Relaxed structures from a DFT study of SiMe2(NMe2)2 adsorbed on hydroxylated wurtzite ZnO(10-10), with 3.0 terminal OH, 3.0 bridging OH and 3.0 H2O per nm²

They can include metastable forms and reference structures, such as a clean host or a free molecule. Learned potentials proposed many of the starting structures, and made any amorphous part.

A slab (C6H50N2O80SiZn64), relaxed in r2SCAN+rVV10 with the first 88 atoms held:
203
Lattice="12.9027 0 0 0 10.3924 0 0 0 35" pbc="T T F"
H 1.854 4.167 5.003
H 8.318 4.17 5.008
H 1.847 9.373 5
H 8.319 9.37 5.009
H 6.069 4.037 5.57
H 12.515 4.037 5.569
H 6.075 9.238 5.571
H 12.517 9.236 5.568
O 1.286 4.003 5.761
O 5.088 4.026 5.765
O 7.744 4.007 5.762
O 11.533 4.026 5.764
O 1.282 9.206 5.76
O 5.092 9.226 5.764
O 7.747 9.205 5.763
O 11.533 9.224 5.76
H 4.942 3.122 6.176
H 11.389 3.121 6.174
H 4.946 8.321 6.171
H 11.388 8.32 6.169
H 1.544 2.453 6.562
H 7.999 2.456 6.565
H 1.546 7.647 6.561
H 8.002 7.651 6.565
O 4.84 1.925 7.349
O 11.291 1.925 7.347
Zn 1.596 5.087 7.326
Zn 8.048 5.091 7.327
O 4.841 7.121 7.347
O 11.292 7.121 7.347
Zn 1.595 10.286 7.326
Zn 8.048 10.287 7.33
Zn 4.858 0.016 7.388
Zn 11.307 0.016 7.384
O 1.598 1.899 7.387
O 8.049 1.902 7.389
Zn 4.857 5.213 7.388
Zn 11.308 5.212 7.388
O 1.599 7.095 7.386
O 8.051 7.097 7.39
Zn 3.285 2.573 8.286
Zn 6.37 2.577 8.334
Zn 9.738 2.574 8.288
Zn 12.822 2.575 8.333
O 3.223 4.545 8.29
O 9.675 4.546 8.292
Zn 3.287 7.769 8.285
Zn 6.372 7.772 8.333
Zn 9.739 7.77 8.288
Zn 12.823 7.772 8.332
O 3.223 9.742 8.289
O 9.676 9.742 8.292
O 0.008 4.541 8.365
O 6.46 4.542 8.366
O 0.007 9.737 8.365
O 6.46 9.737 8.367
O 3.217 1.942 10.145
O 9.669 1.943 10.146
O 3.217 7.139 10.144
O 9.669 7.139 10.147
O 0 1.941 10.18
O 6.451 1.942 10.181
Zn 0.002 5.164 10.217
Zn 3.221 5.161 10.169
Zn 6.453 5.164 10.218
Zn 9.673 5.161 10.171
O 0 7.138 10.18
O 6.451 7.138 10.181
Zn 0.001 10.359 10.217
Zn 3.221 10.357 10.169
Zn 6.452 10.36 10.218
Zn 9.673 10.357 10.171
Zn 1.617 2.58 11.08
Zn 4.825 2.575 11.082
Zn 8.068 2.58 11.08
Zn 11.278 2.576 11.082
O 1.624 4.546 11.136
O 4.824 4.545 11.131
O 8.075 4.546 11.136
O 11.277 4.545 11.132
Zn 1.617 7.777 11.079
Zn 4.826 7.771 11.081
Zn 8.068 7.777 11.08
Zn 11.279 7.772 11.082
O 1.623 9.742 11.136
O 4.824 9.74 11.131
O 8.075 9.743 11.136
O 11.276 9.74 11.132
O 1.599 1.963 12.952
O 4.842 1.961 12.959
O 8.05 1.964 12.952
O 11.294 1.961 12.957
Zn 1.612 5.189 12.991
Zn 4.839 5.177 12.991
Zn 8.058 5.19 12.991
Zn 11.293 5.184 12.982
O 1.597 7.159 12.951
O 4.843 7.152 12.957
O 8.047 7.159 12.953
O 11.291 7.156 12.953
Zn 1.61 10.388 12.988
Zn 4.841 10.379 12.984
Zn 8.058 10.388 12.987
Zn 11.293 10.383 12.982
Zn -0.001 2.58 13.914
Zn 3.217 2.596 13.876
Zn 6.449 2.592 13.913
Zn 9.668 2.584 13.875
O 0.002 4.556 13.925
O 3.217 4.566 13.917
O 6.457 4.567 13.933
O 9.676 4.556 13.9
Zn 3.219 7.766 13.879
Zn 6.447 7.766 13.922
Zn 9.667 7.783 13.869
Zn 12.897 7.781 13.902
O 3.22 9.739 13.894
O 6.455 9.744 13.918
O 0.002 9.758 13.928
O 9.674 9.756 13.902
O 3.196 1.945 15.715
O 9.666 1.96 15.726
Zn 9.757 5.199 15.741
O 3.209 7.156 15.738
O 9.664 7.163 15.716
Zn 3.298 10.378 15.734
Zn 9.754 10.388 15.745
O 6.462 1.955 15.781
O 12.895 1.968 15.796
Zn 3.321 5.189 15.786
Zn 6.363 5.183 15.812
Zn 12.834 5.186 15.779
O 6.44 7.162 15.812
O 12.885 7.16 15.777
Zn 6.394 10.38 15.771
Zn 12.83 10.39 15.784
Zn 4.813 2.605 16.67
Zn 11.265 2.64 16.698
O 1.611 4.514 16.696
O 4.832 4.497 16.714
O 8.082 4.521 16.68
O 11.285 4.548 16.737
Zn 1.603 7.708 16.729
Zn 4.814 7.829 16.697
Zn 11.263 7.835 16.694
O 1.615 9.713 16.688
O 8.077 9.711 16.692
O 11.284 9.745 16.743
O 4.839 9.754 16.712
Zn 1.623 2.507 16.757
Zn 8.074 2.515 16.751
Zn 8.077 7.701 16.765
H 1.644 5.062 17.521
H 8.143 5.082 17.5
H 1.672 10.264 17.512
H 8.119 10.275 17.508
H 4.736 0.517 17.875
H 11.173 0.547 17.907
H 11.201 5.752 17.91
O 1.934 1.437 18.333
O 4.603 1.417 18.313
O 8.362 1.437 18.331
O 11.029 1.449 18.327
O 1.836 6.643 18.331
O 8.428 6.62 18.313
O 11.043 6.653 18.323
H 3.624 1.438 18.514
H 10.05 1.464 18.522
H 10.044 6.655 18.478
O 4.374 7.163 18.524
H 3.395 6.914 18.562
H 6.224 3.954 18.688
H 4.887 6.414 18.936
H 1.205 6.822 19.033
H 1.341 1.591 19.073
H 7.752 1.591 19.057
H 7.904 6.795 19.117
H 3.887 4.178 19.27
H 7.487 9.055 19.558
C 6.467 4.273 19.706
H 7.46 4.727 19.697
H 5.793 8.585 19.757
N 5.462 5.234 20.163
H 6.493 3.381 20.35
C 4.153 4.582 20.253
C 6.746 8.684 20.276
H 3.385 5.301 20.539
H 9.215 7.914 20.726
N 7.184 7.398 20.822
H 4.149 3.751 20.973
H 6.641 9.448 21.06
H 3.941 7.707 21.221
Si 5.98 6.307 21.454
C 8.495 7.521 21.451
H 8.859 6.551 21.785
C 4.483 7.242 22.048
H 8.483 8.204 22.313
H 7.586 4.71 22.511
H 3.789 6.596 22.589
H 4.792 8.037 22.731
C 6.737 5.311 22.841
H 5.987 4.622 23.239
H 7.075 5.944 23.665

A slab (C6H50N2O80SiZn64), relaxed in r2SCAN+rVV10 with the first 88 atoms held:
203
Lattice="12.9027 0 0 0 10.3924 0 0 0 35" pbc="T T F"
H 1.854 4.167 5.003
H 8.318 4.17 5.008
H 1.847 9.373 5
H 8.319 9.37 5.009
H 6.069 4.037 5.57
H 12.515 4.037 5.569
H 6.075 9.238 5.571
H 12.517 9.236 5.568
O 1.286 4.003 5.761
O 5.088 4.026 5.765
O 7.744 4.007 5.762
O 11.533 4.026 5.764
O 1.282 9.206 5.76
O 5.092 9.226 5.764
O 7.747 9.205 5.763
O 11.533 9.224 5.76
H 4.942 3.122 6.176
H 11.389 3.121 6.174
H 4.946 8.321 6.171
H 11.388 8.32 6.169
H 1.544 2.453 6.562
H 7.999 2.456 6.565
H 1.546 7.647 6.561
H 8.002 7.651 6.565
O 4.84 1.925 7.349
O 11.291 1.925 7.347
Zn 1.596 5.087 7.326
Zn 8.048 5.091 7.327
O 4.841 7.121 7.347
O 11.292 7.121 7.347
Zn 1.595 10.286 7.326
Zn 8.048 10.287 7.33
Zn 4.858 0.016 7.388
Zn 11.307 0.016 7.384
O 1.598 1.899 7.387
O 8.049 1.902 7.389
Zn 4.857 5.213 7.388
Zn 11.308 5.212 7.388
O 1.599 7.095 7.386
O 8.051 7.097 7.39
Zn 3.285 2.573 8.286
Zn 6.37 2.577 8.334
Zn 9.738 2.574 8.288
Zn 12.822 2.575 8.333
O 3.223 4.545 8.29
O 9.675 4.546 8.292
Zn 3.287 7.769 8.285
Zn 6.372 7.772 8.333
Zn 9.739 7.77 8.288
Zn 12.823 7.772 8.332
O 3.223 9.742 8.289
O 9.676 9.742 8.292
O 0.008 4.541 8.365
O 6.46 4.542 8.366
O 0.007 9.737 8.365
O 6.46 9.737 8.367
O 3.217 1.942 10.145
O 9.669 1.943 10.146
O 3.217 7.139 10.144
O 9.669 7.139 10.147
O 0 1.941 10.18
O 6.451 1.942 10.181
Zn 0.002 5.164 10.217
Zn 3.221 5.161 10.169
Zn 6.453 5.164 10.218
Zn 9.673 5.161 10.171
O 0 7.138 10.18
O 6.451 7.138 10.181
Zn 0.001 10.359 10.217
Zn 3.221 10.357 10.169
Zn 6.452 10.36 10.218
Zn 9.673 10.357 10.171
Zn 1.617 2.58 11.08
Zn 4.825 2.575 11.082
Zn 8.068 2.58 11.08
Zn 11.278 2.576 11.082
O 1.624 4.546 11.136
O 4.824 4.545 11.131
O 8.075 4.546 11.136
O 11.277 4.545 11.132
Zn 1.617 7.777 11.079
Zn 4.826 7.771 11.081
Zn 8.068 7.777 11.08
Zn 11.279 7.772 11.082
O 1.623 9.742 11.136
O 4.824 9.74 11.131
O 8.075 9.743 11.136
O 11.276 9.74 11.132
O 1.595 7.158 12.949
O 4.844 7.153 12.95
O 1.595 1.964 12.954
O 4.84 1.961 12.958
O 8.05 1.962 12.953
O 11.296 1.96 12.958
Zn 1.607 5.188 12.991
Zn 4.837 5.181 12.985
Zn 8.058 5.191 12.987
Zn 11.295 5.183 12.985
O 8.05 7.159 12.951
O 11.295 7.156 12.957
Zn 1.605 10.388 12.989
Zn 4.84 10.381 12.983
Zn 8.059 10.386 12.989
Zn 11.294 10.38 12.984
Zn 3.214 2.582 13.882
Zn 6.448 2.58 13.915
Zn 9.67 2.581 13.876
Zn 12.901 2.581 13.922
O 0.001 4.559 13.934
O 3.22 4.553 13.906
O 6.453 4.556 13.924
O 9.672 4.554 13.898
Zn 3.218 7.781 13.863
Zn 6.446 7.776 13.91
Zn 9.669 7.781 13.872
Zn 12.901 7.775 13.919
O 0.001 9.754 13.932
O 3.22 9.755 13.9
O 6.452 9.754 13.926
O 9.674 9.754 13.905
O 3.204 1.955 15.73
O 9.665 1.958 15.727
Zn 9.746 5.192 15.739
O 3.222 7.158 15.702
O 9.659 7.157 15.72
Zn 3.297 10.383 15.748
O 6.445 1.961 15.793
O 12.898 1.964 15.801
Zn 3.299 5.194 15.754
Zn 6.377 5.187 15.782
Zn 12.839 5.189 15.796
O 6.444 7.16 15.785
O 12.897 7.163 15.797
Zn 6.379 10.381 15.785
Zn 9.754 10.386 15.751
Zn 12.834 10.383 15.791
Zn 4.811 2.629 16.698
Zn 11.267 2.632 16.705
O 1.618 4.516 16.697
O 4.833 4.535 16.731
O 8.068 4.512 16.685
O 11.276 4.541 16.73
Zn 8.066 7.705 16.747
Zn 4.814 7.826 16.7
Zn 11.266 7.829 16.702
O 1.617 9.708 16.696
O 4.83 9.738 16.736
O 8.07 9.712 16.691
O 11.283 9.739 16.745
Zn 1.62 2.514 16.772
Zn 8.072 2.506 16.755
Zn 1.633 7.696 16.757
H 1.678 5.089 17.515
H 8.108 5.065 17.51
H 1.665 10.263 17.518
H 8.119 10.265 17.515
H 4.725 0.536 17.906
H 11.182 0.544 17.919
H 11.132 5.722 17.876
H 4.754 5.755 17.929
O 1.919 1.426 18.338
O 4.582 1.439 18.324
O 8.382 1.431 18.328
O 11.037 1.447 18.334
O 1.993 6.595 18.278
O 8.344 6.622 18.321
O 10.974 6.623 18.296
O 4.575 6.655 18.323
H 3.558 6.646 18.436
H 3.602 1.454 18.52
H 10.054 1.461 18.523
H 9.986 6.638 18.474
H 1.346 1.6 19.09
H 7.801 1.594 19.076
H 12.648 4.502 19.123
H 7.762 6.79 19.067
H 1.564 6.904 19.114
H 12.863 8.989 19.329
H 2.337 9.229 19.773
H 1.336 4.341 19.886
C 0.261 4.291 20.072
H 11.928 7.807 20.243
C 12.771 8.495 20.307
H 0.006 3.26 20.356
H 10.74 5.361 20.565
N 1.091 7.765 20.623
C 2.236 8.662 20.708
H 3.157 5.577 20.933
H 3.158 8.098 20.851
H 12.548 9.276 21.048
N 12.776 5.214 21.12
C 11.366 5.122 21.436
H 2.141 9.395 21.524
Si 0.943 6.407 21.733
H 11.107 4.105 21.76
C 2.66 5.695 21.899
H 11.102 5.806 22.241
H 2.611 4.714 22.376
H 3.297 6.33 22.519
H 12.251 7.556 23.273
C 0.288 7.01 23.375
H 1.01 7.699 23.822
H 0.127 6.194 24.082

A slab (C6H50N2O80SiZn64), relaxed in r2SCAN+rVV10 with the first 88 atoms held:
203
Lattice="12.9027 0 0 0 10.3924 0 0 0 35" pbc="T T F"
H 1.854 4.167 5.003
H 8.318 4.17 5.008
H 1.847 9.373 5
H 8.319 9.37 5.009
H 6.069 4.037 5.57
H 12.515 4.037 5.569
H 6.075 9.238 5.571
H 12.517 9.236 5.568
O 1.286 4.003 5.761
O 5.088 4.026 5.765
O 7.744 4.007 5.762
O 11.533 4.026 5.764
O 1.282 9.206 5.76
O 5.092 9.226 5.764
O 7.747 9.205 5.763
O 11.533 9.224 5.76
H 4.942 3.122 6.176
H 11.389 3.121 6.174
H 4.946 8.321 6.171
H 11.388 8.32 6.169
H 1.544 2.453 6.562
H 7.999 2.456 6.565
H 1.546 7.647 6.561
H 8.002 7.651 6.565
O 4.84 1.925 7.349
O 11.291 1.925 7.347
Zn 1.596 5.087 7.326
Zn 8.048 5.091 7.327
O 4.841 7.121 7.347
O 11.292 7.121 7.347
Zn 1.595 10.286 7.326
Zn 8.048 10.287 7.33
Zn 4.858 0.016 7.388
Zn 11.307 0.016 7.384
O 1.598 1.899 7.387
O 8.049 1.902 7.389
Zn 4.857 5.213 7.388
Zn 11.308 5.212 7.388
O 1.599 7.095 7.386
O 8.051 7.097 7.39
Zn 3.285 2.573 8.286
Zn 6.37 2.577 8.334
Zn 9.738 2.574 8.288
Zn 12.822 2.575 8.333
O 3.223 4.545 8.29
O 9.675 4.546 8.292
Zn 3.287 7.769 8.285
Zn 6.372 7.772 8.333
Zn 9.739 7.77 8.288
Zn 12.823 7.772 8.332
O 3.223 9.742 8.289
O 9.676 9.742 8.292
O 0.008 4.541 8.365
O 6.46 4.542 8.366
O 0.007 9.737 8.365
O 6.46 9.737 8.367
O 3.217 1.942 10.145
O 9.669 1.943 10.146
O 3.217 7.139 10.144
O 9.669 7.139 10.147
O 0 1.941 10.18
O 6.451 1.942 10.181
Zn 0.002 5.164 10.217
Zn 3.221 5.161 10.169
Zn 6.453 5.164 10.218
Zn 9.673 5.161 10.171
O 0 7.138 10.18
O 6.451 7.138 10.181
Zn 0.001 10.359 10.217
Zn 3.221 10.357 10.169
Zn 6.452 10.36 10.218
Zn 9.673 10.357 10.171
Zn 1.617 2.58 11.08
Zn 4.825 2.575 11.082
Zn 8.068 2.58 11.08
Zn 11.278 2.576 11.082
O 1.624 4.546 11.136
O 4.824 4.545 11.131
O 8.075 4.546 11.136
O 11.277 4.545 11.132
Zn 1.617 7.777 11.079
Zn 4.826 7.771 11.081
Zn 8.068 7.777 11.08
Zn 11.279 7.772 11.082
O 1.623 9.742 11.136
O 4.824 9.74 11.131
O 8.075 9.743 11.136
O 11.276 9.74 11.132
O 1.595 7.158 12.949
O 1.596 1.963 12.953
O 4.842 1.96 12.957
O 8.05 1.962 12.954
O 11.296 1.96 12.958
Zn 1.607 5.189 12.991
Zn 4.841 5.182 12.983
Zn 8.058 5.191 12.988
Zn 11.293 5.183 12.984
O 4.846 7.154 12.951
O 8.049 7.16 12.953
O 11.292 7.155 12.956
Zn 1.606 10.388 12.989
Zn 4.842 10.381 12.982
Zn 8.06 10.386 12.99
Zn 11.293 10.38 12.984
Zn 3.216 2.582 13.88
Zn 6.449 2.58 13.916
Zn 9.67 2.581 13.878
Zn 12.901 2.58 13.922
O 0 4.557 13.929
O 3.222 4.553 13.899
O 6.454 4.558 13.928
O 9.672 4.554 13.9
Zn 3.219 7.782 13.862
Zn 6.447 7.776 13.915
Zn 9.669 7.78 13.875
Zn 12.899 7.777 13.913
O 0.001 9.755 13.931
O 3.222 9.755 13.899
O 6.453 9.754 13.929
O 9.674 9.753 13.906
O 3.208 1.956 15.728
O 9.668 1.959 15.728
Zn 3.303 5.192 15.746
Zn 9.748 5.191 15.742
O 3.22 7.157 15.702
O 9.66 7.157 15.725
Zn 3.302 10.384 15.746
O 6.446 1.962 15.794
O 12.9 1.963 15.801
Zn 6.378 5.188 15.786
Zn 12.838 5.187 15.79
O 6.443 7.161 15.793
O 12.891 7.161 15.788
Zn 6.38 10.382 15.787
Zn 9.756 10.386 15.751
Zn 12.835 10.383 15.791
Zn 4.812 2.631 16.7
Zn 11.271 2.632 16.708
O 1.622 4.513 16.678
O 4.833 4.538 16.734
O 8.069 4.513 16.689
O 11.278 4.542 16.732
Zn 1.627 7.699 16.744
Zn 4.808 7.826 16.704
Zn 11.269 7.826 16.704
O 1.622 9.708 16.688
O 4.831 9.737 16.739
O 8.071 9.713 16.693
O 11.284 9.737 16.745
Zn 1.624 2.515 16.772
Zn 8.073 2.505 16.756
Zn 8.068 7.707 16.751
H 1.677 5.099 17.493
H 8.114 5.063 17.514
H 1.672 10.264 17.512
H 8.121 10.267 17.517
H 4.728 0.541 17.912
H 11.185 0.54 17.916
H 11.157 5.72 17.889
H 4.728 5.75 17.928
O 1.925 1.415 18.33
O 4.582 1.444 18.327
O 8.384 1.43 18.328
O 11.039 1.442 18.333
O 1.944 6.576 18.261
O 8.364 6.626 18.325
O 10.994 6.62 18.311
O 4.548 6.65 18.326
H 3.599 1.455 18.518
H 10.056 1.455 18.522
H 3.539 6.64 18.45
H 10.002 6.632 18.477
H 0.168 4.239 18.954
H 1.359 1.599 19.084
H 7.803 1.591 19.077
H 1.448 6.839 19.067
H 7.795 6.797 19.08
H 0.278 9.22 19.172
H 2.538 4.438 19.751
H 2.541 8.889 19.843
C 12.785 4.168 20.017
H 11.875 8.331 19.952
H 11.77 4.553 20.105
C 12.847 8.786 20.126
H 12.758 3.101 20.28
N 0.905 7.797 20.592
C 2.145 4.363 20.777
C 2.225 8.39 20.768
H 12.726 9.62 20.834
N 0.797 4.885 20.879
H 10.926 6.501 20.95
H 2.97 7.625 20.991
H 2.175 3.303 21.066
H 2.828 4.903 21.434
Si 0.438 6.42 21.581
H 2.247 9.139 21.573
C 11.504 6.515 21.874
H 11.257 7.437 22.406
H 11.18 5.674 22.491
H 2.456 6.469 23.085
C 1.373 6.538 23.195
H 1.162 7.496 23.679
H 1.06 5.741 23.872

A slab (C6H50N2O80SiZn64), relaxed in r2SCAN+rVV10 with the first 88 atoms held:
203
Lattice="12.9027 0 0 0 10.3924 0 0 0 35" pbc="T T F"
H 1.854 4.167 5.003
H 8.318 4.17 5.008
H 1.847 9.373 5
H 8.319 9.37 5.009
H 6.069 4.037 5.57
H 12.515 4.037 5.569
H 6.075 9.238 5.571
H 12.517 9.236 5.568
O 1.286 4.003 5.761
O 5.088 4.026 5.765
O 7.744 4.007 5.762
O 11.533 4.026 5.764
O 1.282 9.206 5.76
O 5.092 9.226 5.764
O 7.747 9.205 5.763
O 11.533 9.224 5.76
H 4.942 3.122 6.176
H 11.389 3.121 6.174
H 4.946 8.321 6.171
H 11.388 8.32 6.169
H 1.544 2.453 6.562
H 7.999 2.456 6.565
H 1.546 7.647 6.561
H 8.002 7.651 6.565
O 4.84 1.925 7.349
O 11.291 1.925 7.347
Zn 1.596 5.087 7.326
Zn 8.048 5.091 7.327
O 4.841 7.121 7.347
O 11.292 7.121 7.347
Zn 1.595 10.286 7.326
Zn 8.048 10.287 7.33
Zn 4.858 0.016 7.388
Zn 11.307 0.016 7.384
O 1.598 1.899 7.387
O 8.049 1.902 7.389
Zn 4.857 5.213 7.388
Zn 11.308 5.212 7.388
O 1.599 7.095 7.386
O 8.051 7.097 7.39
Zn 3.285 2.573 8.286
Zn 6.37 2.577 8.334
Zn 9.738 2.574 8.288
Zn 12.822 2.575 8.333
O 3.223 4.545 8.29
O 9.675 4.546 8.292
Zn 3.287 7.769 8.285
Zn 6.372 7.772 8.333
Zn 9.739 7.77 8.288
Zn 12.823 7.772 8.332
O 3.223 9.742 8.289
O 9.676 9.742 8.292
O 0.008 4.541 8.365
O 6.46 4.542 8.366
O 0.007 9.737 8.365
O 6.46 9.737 8.367
O 3.217 1.942 10.145
O 9.669 1.943 10.146
O 3.217 7.139 10.144
O 9.669 7.139 10.147
O 0 1.941 10.18
O 6.451 1.942 10.181
Zn 0.002 5.164 10.217
Zn 3.221 5.161 10.169
Zn 6.453 5.164 10.218
Zn 9.673 5.161 10.171
O 0 7.138 10.18
O 6.451 7.138 10.181
Zn 0.001 10.359 10.217
Zn 3.221 10.357 10.169
Zn 6.452 10.36 10.218
Zn 9.673 10.357 10.171
Zn 1.617 2.58 11.08
Zn 4.825 2.575 11.082
Zn 8.068 2.58 11.08
Zn 11.278 2.576 11.082
O 1.624 4.546 11.136
O 4.824 4.545 11.131
O 8.075 4.546 11.136
O 11.277 4.545 11.132
Zn 1.617 7.777 11.079
Zn 4.826 7.771 11.081
Zn 8.068 7.777 11.08
Zn 11.279 7.772 11.082
O 1.623 9.742 11.136
O 4.824 9.74 11.131
O 8.075 9.743 11.136
O 11.276 9.74 11.132
O 1.598 1.962 12.95
O 4.845 1.958 12.956
O 8.049 1.962 12.952
O 11.292 1.958 12.955
Zn 1.608 5.19 12.987
Zn 4.844 5.184 12.983
Zn 8.058 5.19 12.989
Zn 11.29 5.184 12.984
O 1.599 7.159 12.951
O 4.845 7.157 12.958
O 8.046 7.16 12.954
O 11.292 7.155 12.956
Zn 1.607 10.386 12.988
Zn 4.843 10.378 12.985
Zn 8.057 10.385 12.991
Zn 11.29 10.379 12.984
Zn 3.217 2.583 13.87
Zn 6.451 2.58 13.917
Zn 9.668 2.583 13.876
Zn 12.899 2.578 13.913
O 0.001 4.556 13.921
O 3.223 4.556 13.898
O 6.453 4.559 13.931
O 9.671 4.555 13.903
Zn 3.218 7.778 13.877
Zn 6.449 7.775 13.926
Zn 9.667 7.778 13.878
Zn 12.9 7.776 13.911
O 0.002 9.753 13.926
O 3.22 9.75 13.9
O 6.453 9.753 13.933
O 9.672 9.751 13.904
O 3.21 1.957 15.717
O 9.663 1.957 15.723
Zn 3.296 5.19 15.743
Zn 9.751 5.191 15.75
O 3.211 7.157 15.726
O 9.661 7.156 15.725
Zn 3.293 10.385 15.743
Zn 9.753 10.386 15.75
O 6.45 1.961 15.794
O 12.897 1.958 15.787
Zn 6.386 5.192 15.79
Zn 12.835 5.186 15.779
O 6.446 7.166 15.809
O 12.898 7.159 15.786
Zn 6.383 10.379 15.794
Zn 12.833 10.379 15.785
Zn 4.814 2.637 16.685
Zn 11.269 2.63 16.697
O 1.617 4.506 16.677
O 4.83 4.544 16.73
O 8.069 4.513 16.69
O 11.286 4.538 16.728
Zn 4.809 7.828 16.715
Zn 11.269 7.825 16.698
O 1.617 9.705 16.695
O 4.822 9.739 16.734
O 8.074 9.71 16.696
O 11.284 9.734 16.735
Zn 1.62 2.505 16.752
Zn 8.075 2.509 16.762
Zn 1.617 7.701 16.759
Zn 8.077 7.701 16.777
H 1.657 5.067 17.501
H 8.132 5.069 17.514
H 1.666 10.26 17.518
H 8.127 10.262 17.52
H 4.721 0.542 17.881
H 11.193 0.542 17.912
H 4.706 5.72 17.897
H 11.208 5.735 17.907
O 1.923 1.428 18.322
O 4.586 1.446 18.301
O 8.402 1.438 18.329
O 11.05 1.446 18.322
O 1.888 6.577 18.305
O 4.546 6.619 18.321
O 8.418 6.59 18.318
O 11.06 6.637 18.32
H 3.609 1.465 18.514
H 10.067 1.461 18.514
H 3.561 6.624 18.497
H 10.074 6.64 18.507
H 6.39 8.633 18.863
H 1.329 1.586 19.061
H 7.846 1.599 19.096
H 1.31 6.753 19.053
H 7.87 6.762 19.088
H 3.264 9.472 19.446
H 6.261 10.248 19.579
C 6.635 9.238 19.756
H 7.732 9.282 19.832
H 2.993 7.966 20.324
C 3.109 9.046 20.442
H 6.222 6.635 20.457
H 4.164 2.468 20.835
H 2.166 9.435 20.834
H 2.927 1.221 21.001
N 6.053 8.691 20.958
C 6.519 7.352 21.241
H 7.615 7.338 21.324
C 3.804 1.655 21.48
H 6.45 1.996 21.551
Si 4.575 9.35 21.565
N 4.833 0.657 21.664
C 6.051 1.211 22.211
H 6.117 6.99 22.186
H 6.809 0.433 22.311
H 3.487 2.104 22.434
H 3.978 7.467 23.107
H 5.894 1.67 23.198
C 4.232 8.525 23.208
H 3.381 9.018 23.684
H 5.081 8.605 23.891
